Relaxed point defects in BiIn3S6 (P21/m)

Each is one defect in a periodic cell, named by the atoms that it adds and removes. Nearby atoms may have rearranged, and its site needn't be the most stable one. Unless it was free, the lattice is the bulk crystal's, which may come from another functional.

One S vacancy (Bi6In18S35, charge +3, atomic moments summing to 0.7 μB), relaxed in r2SCAN+rVV10:
59
Lattice="-4.1733 0 9.9623 11.3382 0 -0.0001 0 11.7377 0" pbc="T T T"
In 3.477 6.842 0.138
In 3.793 2.918 0.176
In 3.744 10.759 0.181
S 10.158 2.759 0.396
S 9.938 6.846 0.409
S 10.15 10.927 0.403
S 4.849 4.957 1.071
S 4.841 8.736 1.063
S 4.93 0.958 1.16
Bi -0.24 4.91 1.888
Bi -0.226 8.792 1.892
S 2.064 2.875 2.138
S 2.05 10.81 2.165
Bi -0.321 0.984 2.255
S 8.114 4.85 2.337
S 2.021 6.85 2.29
S 8.113 8.848 2.333
S 8.125 0.981 2.387
In 3.558 0.979 3.309
In 3.554 4.877 3.321
In 3.562 8.809 3.324
In 7.694 2.931 4.034
In 7.781 6.848 3.999
In 7.693 10.759 4.032
S -0.895 6.846 4.186
S -0.894 2.864 4.324
S 4.988 2.962 4.325
S 4.988 10.73 4.318
S -0.894 10.835 4.325
S 5.013 6.843 4.367
S 2.124 0.986 5.558
S 2.091 4.866 5.561
S 2.089 8.83 5.563
S 7.767 0.979 5.802
S 7.992 4.85 5.783
S 7.983 8.837 5.778
In -0.649 4.894 5.957
In -0.655 8.809 5.955
In -0.462 0.979 6.077
In 3.548 2.94 6.536
In 3.52 6.851 6.49
In 3.547 10.763 6.531
S 5.244 0.97 7.395
S -0.921 6.853 7.596
S -1.002 2.868 7.734
S 5.126 4.821 7.712
S 5.115 8.875 7.714
S -1.014 10.828 7.734
Bi 7.316 3.18 7.962
Bi 7.292 10.531 7.967
Bi 7.326 6.85 8.111
S 2.398 6.852 8.768
S 2.468 2.835 8.877
S 2.457 10.884 8.864
S -2.853 4.953 9.569
S -2.857 8.754 9.569
In 3.957 0.982 9.767
In 3.546 4.893 9.813
In 3.521 8.828 9.813

One interstitial Bi atom (Bi7In18S36, charge +6, atomic moments summing to 0.7 μB), relaxed in r2SCAN+rVV10:
61
Lattice="-4.1733 0 9.9623 11.3382 0 -0.0001 0 11.7377 0" pbc="T T T"
In 2.99 2.94 0.131
In 3.386 6.985 0.12
In 3.391 10.623 0.128
S 9.661 2.927 0.247
S 10.081 6.808 0.306
S 10.08 10.791 0.31
S 4.485 1.016 1.004
S 4.486 4.861 1.012
S 4.781 8.801 1.106
Bi 6.203 2.943 1.742
Bi -0.01 0.837 1.824
Bi -0.013 5.02 1.825
Bi -0.429 8.802 2.075
S 1.972 6.838 2.269
S 8.097 8.792 2.306
S 1.985 10.769 2.273
S 8.005 0.978 2.399
S 8.033 4.881 2.388
S 1.906 2.941 2.57
In 3.578 0.868 3.399
In 3.567 5.001 3.399
In 3.749 8.797 3.427
In 7.782 6.809 4.062
S -0.876 6.852 4.129
S -0.862 10.757 4.136
In 7.793 10.776 4.058
S 5.092 2.934 4.181
In 8.423 2.921 4.176
S -0.4 2.928 4.335
S 5.086 6.834 4.382
S 5.09 10.764 4.373
S 2.136 8.803 5.501
S 2.197 0.887 5.575
S 2.192 4.976 5.576
S 8.254 4.798 5.85
S 8.016 8.804 5.761
S 8.273 1.051 5.866
In -0.617 8.802 5.884
In -0.397 0.886 5.97
In -0.413 4.984 5.955
In 3.526 2.932 6.469
In 3.542 6.944 6.608
In 3.563 10.658 6.594
S 5.115 0.999 7.361
S 5.108 4.862 7.362
S -0.873 6.876 7.588
S -0.875 10.726 7.599
S 5.106 8.795 7.727
S 0.201 2.931 7.877
Bi 7.017 2.933 7.929
Bi 7.439 6.94 7.931
Bi 7.467 10.684 7.923
S 2.132 2.926 8.666
S 2.363 6.726 8.905
S 2.373 10.86 8.892
S -2.875 1.102 9.449
S -2.877 4.77 9.442
S -2.868 8.806 9.564
In 4.073 0.754 9.679
In 4.076 5.104 9.681
In 3.435 8.794 9.794

One interstitial In atom (Bi6In19S36, charge +4, atomic moments summing to 0.7 μB), loosely relaxed in r2SCAN+rVV10:
61
Lattice="-4.1733 0 9.9623 11.3382 0 -0.0001 0 11.7377 0" pbc="T T T"
In 3.121 2.935 0.051
In 3.422 6.937 0.135
In 3.386 10.668 0.142
S 9.997 6.78 0.341
S 9.99 10.81 0.345
S 10.049 2.921 0.359
S 4.521 1.077 1.082
S 4.528 4.786 1.092
S 4.781 8.81 1.084
Bi -0.034 0.88 1.805
Bi -0.034 4.968 1.8
In 6.112 2.934 1.861
Bi -0.407 8.799 2.023
S 7.858 1.087 2.336
S 7.878 4.77 2.333
S 2.029 6.856 2.313
S 8.067 8.793 2.332
S 2.023 10.744 2.334
S 1.903 2.931 2.511
In 3.656 8.795 3.408
In 3.538 0.911 3.474
In 3.532 4.949 3.474
In 7.746 6.803 4.047
In 7.748 10.784 4.046
In 8.438 2.92 4.125
S -0.893 6.834 4.136
S -0.893 10.763 4.126
S -0.407 2.924 4.22
S 5.018 2.93 4.241
S 5.037 6.838 4.393
S 5.041 10.754 4.388
S 2.106 8.802 5.556
S 2.156 0.941 5.68
S 8.13 4.836 5.75
S 2.149 4.924 5.677
S 8.14 1.004 5.758
S 7.966 8.796 5.766
In -0.673 8.799 5.867
In -0.509 0.91 5.997
In -0.522 4.945 5.996
In 3.531 6.918 6.628
In 3.544 10.687 6.625
In 3.477 2.934 6.67
S 5.192 1.037 7.437
S 5.189 4.823 7.439
S -0.727 2.927 7.55
S -0.904 6.894 7.598
S -0.898 10.702 7.595
S 5.094 8.796 7.733
Bi 7.256 2.936 7.917
Bi 7.384 6.934 7.989
Bi 7.392 10.682 7.981
S 2.396 6.724 8.924
S 2.404 10.885 8.922
S 2.497 2.937 9.12
S -2.786 0.971 9.506
S -2.791 4.883 9.5
S -2.892 8.809 9.597
In 4.011 0.949 9.687
In 4.004 4.923 9.686
In 3.438 8.804 9.807

S in place of one Bi atom (Bi5In18S37, charge +2, atomic moments summing to 0.7 μB), relaxed in r2SCAN+rVV10:
60
Lattice="-4.1733 0 9.9623 11.3382 0 -0.0001 0 11.7377 0" pbc="T T T"
In 3.426 6.838 0.12
In 3.694 3.007 0.188
In 3.67 10.666 0.19
S 9.993 6.839 0.503
S 10.123 2.609 0.575
S 10.128 11.084 0.577
S -0.023 0.975 1.106
S 4.851 5.003 1.101
S 4.846 8.68 1.097
S 4.814 0.962 1.24
Bi -0.091 4.899 1.984
Bi -0.106 8.771 1.994
S 7.419 0.98 2.283
S 2.145 2.979 2.268
S 8.14 4.839 2.313
S 2.019 6.847 2.312
S 8.137 8.858 2.311
S 2.134 10.714 2.269
In 3.641 4.82 3.406
In 3.637 8.864 3.404
In 3.48 0.975 3.457
In 7.825 2.924 4.027
In 7.778 6.846 3.984
In 7.821 10.769 4.025
S -0.84 2.957 4.182
S -0.905 6.855 4.178
S -0.841 10.749 4.176
S 5.046 2.911 4.43
S 5.045 6.844 4.39
S 5.043 10.778 4.425
S 2.132 4.899 5.588
S 2.134 8.802 5.589
S 2.104 0.978 5.654
In -0.577 0.981 5.821
S 8.049 0.978 5.768
S 7.944 4.863 5.777
S 7.946 8.829 5.78
In -0.695 4.856 5.933
In -0.686 8.846 5.924
In 3.555 2.953 6.605
In 3.577 6.848 6.554
In 3.567 10.745 6.605
S 5.145 0.986 7.571
S -0.944 6.851 7.572
S -0.937 2.878 7.669
S -0.939 10.811 7.668
S 5.108 4.816 7.836
S 5.115 8.892 7.85
Bi 7.402 3.05 7.867
Bi 7.418 10.646 7.868
Bi 7.253 6.852 8.202
S 2.319 6.855 8.754
S 2.376 2.872 8.914
S 2.372 10.842 8.907
S -2.782 0.992 9.536
S -2.857 4.872 9.566
S -2.86 8.83 9.571
In 3.827 0.984 9.74
In 3.414 4.933 9.845
In 3.404 8.784 9.844

S in place of one In atom (Bi6In17S37, charge +3), loosely relaxed in r2SCAN+rVV10:
60
Lattice="-4.1733 0 9.9623 11.3382 0 -0.0001 0 11.7377 0" pbc="T T T"
In 3.863 6.835 0.127
In 3.436 2.998 0.16
In 3.449 10.684 0.154
S 10.032 6.843 0.377
S 10.003 2.871 0.472
S 10 10.824 0.478
S 4.948 4.775 1.036
S 4.944 8.896 1.035
S 4.987 0.975 1.408
Bi 0.043 0.976 1.886
Bi -0.252 4.893 1.908
Bi -0.269 8.801 1.91
S 6.961 0.985 2.064
S 2.21 6.839 2.187
S 2.141 10.766 2.348
S 2.134 2.926 2.359
S 8.115 4.871 2.385
S 8.111 8.825 2.383
In 3.637 4.949 3.339
In 3.636 8.739 3.336
In 3.576 0.973 3.536
S -0.966 2.866 4.12
In 7.663 2.929 4.052
In 7.838 6.846 4.084
S -0.959 10.837 4.131
In 7.669 10.765 4.059
S -0.821 6.85 4.207
S 4.998 3.007 4.431
S 5.082 6.846 4.406
S 5.002 10.681 4.429
S 2.101 0.978 5.615
S 2.065 4.957 5.557
S 2.069 8.741 5.557
S 7.855 0.981 5.725
S 7.986 4.881 5.821
S 7.987 8.808 5.819
In -0.761 0.985 5.894
In -0.689 4.86 5.896
In -0.684 8.84 5.896
In 3.448 3.051 6.483
In 3.453 10.646 6.485
In 3.585 6.846 6.582
S 5.09 0.972 7.552
S -0.697 2.927 7.588
S -0.719 10.772 7.59
S 5.043 4.796 7.712
S -0.926 6.85 7.651
S 5.058 8.894 7.711
Bi 7.317 3.037 8.149
Bi 7.603 6.86 8.05
Bi 7.325 10.675 8.157
S 2.497 2.567 8.892
S 2.421 6.853 8.874
S 2.498 11.119 8.902
S 3.845 0.981 9.265
S -2.631 0.986 9.578
S -2.785 4.846 9.608
S -2.79 8.857 9.619
In 3.635 4.838 9.858
In 3.648 8.86 9.852
